Relaxed structures from a DFT study of SiH2Cl2 adsorbed on Si-terminated C54-TiSi2(111) precovered with 8.8 Br per nm²

They can include metastable forms and reference structures, such as a clean host or a free molecule. Learned potentials proposed many of the starting structures, and made any amorphous part.

A slab (Br12Cl2H2Si49Ti24), relaxed in rev-vdW-DF2 with the first 30 atoms held:
89
Lattice="11.8869 0 0 -3.2621 11.4608 0 0 0 27.5" pbc="T T F"
Si 0.07 2.651 6
Si 6.014 2.651 6
Si 2.945 6.471 6
Si 8.889 6.471 6
Si -0.123 10.292 6
Si 5.82 10.292 6
Si 3.042 1.896 6.934
Si 8.986 1.896 6.934
Si -0.026 5.716 6.934
Si 5.917 5.716 6.934
Si 2.849 9.536 6.934
Si 8.792 9.536 6.934
Ti 5.072 0.384 7.256
Ti 11.016 0.384 7.256
Ti 2.004 4.204 7.256
Ti 7.947 4.204 7.256
Ti -1.065 8.024 7.256
Ti 4.879 8.024 7.256
Ti -0.968 3.448 8.19
Ti 4.975 3.448 8.19
Ti 1.907 7.269 8.19
Ti 7.85 7.269 8.19
Ti -1.162 11.089 8.19
Ti 4.782 11.089 8.19
Si 1.062 1.936 8.512
Si 7.005 1.936 8.512
Si 3.937 5.757 8.512
Si 9.88 5.757 8.512
Si 0.868 9.577 8.512
Si 6.812 9.577 8.512
Si 9.914 1.227 9.438
Si 0.916 5.026 9.418
Si 6.859 5.012 9.425
Si -2.112 8.821 9.44
Si 3.798 8.863 9.418
Si 3.972 1.226 9.463
Si 2.933 3.469 9.664
Si -0.174 7.253 9.704
Si 5.759 7.284 9.658
Si 2.692 11.144 9.69
Si 8.653 11.069 9.698
Si 8.844 3.492 9.766
Si -0.026 2.648 10.497
Si 2.884 6.561 10.501
Si 5.942 2.713 10.649
Si -0.225 10.353 10.644
Si 5.789 10.392 10.75
Si 8.879 6.445 10.777
Ti 7.72 8.745 10.945
Ti 7.945 1.187 11.078
Ti 4.844 5.018 11.052
Ti 1.784 8.813 11.053
Ti -0.932 4.943 11.233
Ti 2.01 1.177 11.258
Ti 1.911 4.228 11.801
Ti 4.948 0.433 11.937
Ti 10.947 0.398 11.936
Ti 4.756 7.997 11.929
Si 3.682 10.264 11.907
Si 6.767 6.509 11.97
Ti -1.136 7.996 11.956
Si 3.923 2.81 12.082
Ti 7.796 4.168 12.086
Si 1.041 6.543 12.096
Si -2.256 10.27 12.057
Si 9.86 2.673 12.27
Si 0.323 2.539 12.93
Si 3.249 6.18 13.036
Si 0.564 9.482 13.24
Si 5.85 3.083 13.321
Si 6.967 9.394 13.277
Si 9.024 8.375 13.748
Br 3.092 0.333 13.829
Br 6.929 0.254 13.801
Br -0.849 6.043 13.781
Br 7.602 6.023 14.202
Br 8.975 3.103 14.457
Br 5.175 8.518 14.517
Br 7.125 11.405 14.477
Br 0.726 2.829 15.182
Br 3.221 5.762 15.28
Br 1.388 9.066 15.307
Br 5.502 2.949 15.584
Br -2.445 8.686 15.97
H -1.017 5.32 16.741
H 8.421 5.367 17.12
Si 9.756 5.05 17.679
Cl 9.785 3.047 18.159
Cl 10.04 6.181 19.371

A slab (Br12Cl2H2Si49Ti24), relaxed in rev-vdW-DF2 with the first 30 atoms held:
89
Lattice="11.8869 0 0 -3.2621 11.4608 0 0 0 27.5" pbc="T T F"
Si 0.07 2.651 6
Si 6.014 2.651 6
Si 2.945 6.471 6
Si 8.889 6.471 6
Si -0.123 10.292 6
Si 5.82 10.292 6
Si 3.042 1.896 6.934
Si 8.986 1.896 6.934
Si -0.026 5.716 6.934
Si 5.917 5.716 6.934
Si 2.848 9.536 6.934
Si 8.792 9.536 6.934
Ti 5.072 0.384 7.256
Ti 11.016 0.384 7.256
Ti 2.004 4.204 7.256
Ti 7.947 4.204 7.256
Ti -1.065 8.024 7.256
Ti 4.878 8.024 7.256
Ti -0.968 3.448 8.19
Ti 4.975 3.448 8.19
Ti 1.907 7.269 8.19
Ti 7.85 7.269 8.19
Ti -1.162 11.089 8.19
Ti 4.782 11.089 8.19
Si 1.062 1.936 8.512
Si 7.005 1.936 8.512
Si 3.937 5.757 8.512
Si 9.88 5.757 8.512
Si 0.868 9.577 8.512
Si 6.812 9.577 8.512
Si 3.976 1.236 9.439
Si 9.93 1.217 9.425
Si 0.932 5.037 9.403
Si 6.85 5.012 9.42
Si -2.138 8.804 9.423
Si 3.817 8.895 9.425
Si 2.907 3.489 9.722
Si 8.849 3.472 9.708
Si -0.212 7.287 9.669
Si 5.796 7.279 9.712
Si 8.646 11.094 9.661
Si 2.71 11.162 9.712
Si 2.988 6.67 10.458
Si -0.012 2.691 10.564
Si 5.948 2.695 10.647
Si 8.784 6.413 10.741
Si 5.818 10.371 10.702
Si -0.107 10.396 10.788
Ti -1.008 4.963 11.031
Ti 7.75 8.73 10.972
Ti 1.966 1.172 11.067
Ti 7.974 1.167 11.061
Ti 4.851 5.004 11.059
Ti 1.817 8.848 11.154
Ti 10.964 0.334 11.929
Si 1.017 6.58 11.871
Si 3.767 10.247 11.927
Si -2.217 10.28 11.881
Ti 5.062 0.509 11.985
Ti 1.769 4.145 12.013
Ti 7.873 4.125 11.968
Ti -1.275 7.84 11.985
Ti 4.758 7.939 11.982
Si 3.895 2.751 12.083
Si 9.984 2.655 12.215
Si 6.756 6.39 12.161
Si 3.191 6.165 12.908
Si 0.452 2.22 13.108
Si 5.828 3.338 13.235
Si 7.007 9.009 13.325
Si 8.536 7.137 13.508
Br 7.312 0.418 13.647
Br -0.577 5.75 13.606
Si 1.117 9.401 13.565
Br 8.963 3.467 14.32
Br -1.25 9.203 14.302
Br 4.092 0.191 14.437
Br 7.298 11.048 14.46
Br 2.561 4.679 14.634
Br 5.187 8.287 14.594
Br 0.663 2.02 15.421
Br 5.663 3.415 15.524
Br 1.884 8.433 15.488
Br 8.519 6.785 15.798
H -0.169 5.504 16.477
Si 0.098 5.692 17.921
Cl 2.133 5.587 18.222
Cl -0.583 7.549 18.483
H -0.554 4.67 18.772

A slab (Br12Si48Ti24), relaxed in rev-vdW-DF2 with the first 30 atoms held:
84
Lattice="11.8869 0 0 -3.2621 11.4608 0 0 0 27.5" pbc="T T F"
Si 0.07 2.651 6
Si 6.014 2.651 6
Si 2.945 6.471 6
Si 8.889 6.471 6
Si -0.123 10.292 6
Si 5.82 10.292 6
Si 3.042 1.896 6.934
Si 8.986 1.896 6.934
Si -0.026 5.716 6.934
Si 5.917 5.716 6.934
Si 2.849 9.536 6.934
Si 8.792 9.536 6.934
Ti 5.072 0.384 7.256
Ti 11.016 0.384 7.256
Ti 2.004 4.204 7.256
Ti 7.947 4.204 7.256
Ti -1.065 8.024 7.256
Ti 4.879 8.024 7.256
Ti -0.968 3.448 8.19
Ti 4.975 3.448 8.19
Ti 1.907 7.269 8.19
Ti 7.85 7.269 8.19
Ti -1.162 11.089 8.19
Ti 4.782 11.089 8.19
Si 1.062 1.936 8.512
Si 7.005 1.936 8.512
Si 3.937 5.757 8.512
Si 9.88 5.757 8.512
Si 0.868 9.577 8.512
Si 6.812 9.577 8.512
Si 9.914 1.228 9.438
Si 0.915 5.026 9.418
Si 6.858 5.011 9.425
Si -2.113 8.821 9.44
Si 3.798 8.862 9.418
Si 3.973 1.227 9.463
Si 2.933 3.469 9.663
Si -0.174 7.254 9.704
Si 5.76 7.285 9.66
Si 2.694 11.145 9.69
Si 8.653 11.07 9.695
Si 8.845 3.493 9.768
Si -0.027 2.647 10.498
Si 2.881 6.559 10.502
Si 5.943 2.714 10.649
Si -0.219 10.356 10.64
Si 5.79 10.392 10.749
Si 8.88 6.442 10.779
Ti 7.724 8.746 10.953
Ti 7.946 1.187 11.078
Ti 4.844 5.018 11.055
Ti 1.784 8.812 11.054
Ti -0.931 4.941 11.238
Ti 2.01 1.178 11.258
Ti 1.909 4.227 11.798
Ti 4.948 0.435 11.936
Ti 10.95 0.399 11.931
Ti 4.753 7.995 11.93
Si 3.682 10.263 11.906
Si 6.763 6.506 11.968
Ti -1.137 7.995 11.955
Si -2.249 10.271 12.045
Si 3.922 2.811 12.078
Ti 7.798 4.168 12.086
Si 1.038 6.542 12.101
Si 9.861 2.671 12.276
Si 0.324 2.542 12.935
Si 3.247 6.178 13.034
Si 0.554 9.487 13.238
Si 5.847 3.089 13.317
Si 6.937 9.386 13.266
Si 8.995 8.342 13.731
Br 3.091 0.339 13.826
Br 6.931 0.257 13.797
Br -0.838 6.052 13.797
Br 7.624 6.041 14.218
Br 8.973 3.109 14.457
Br 5.162 8.509 14.523
Br 7.123 11.393 14.465
Br 0.71 2.808 15.196
Br 3.212 5.757 15.278
Br 1.39 9.076 15.303
Br 5.487 2.947 15.579
Br -2.464 8.739 15.932
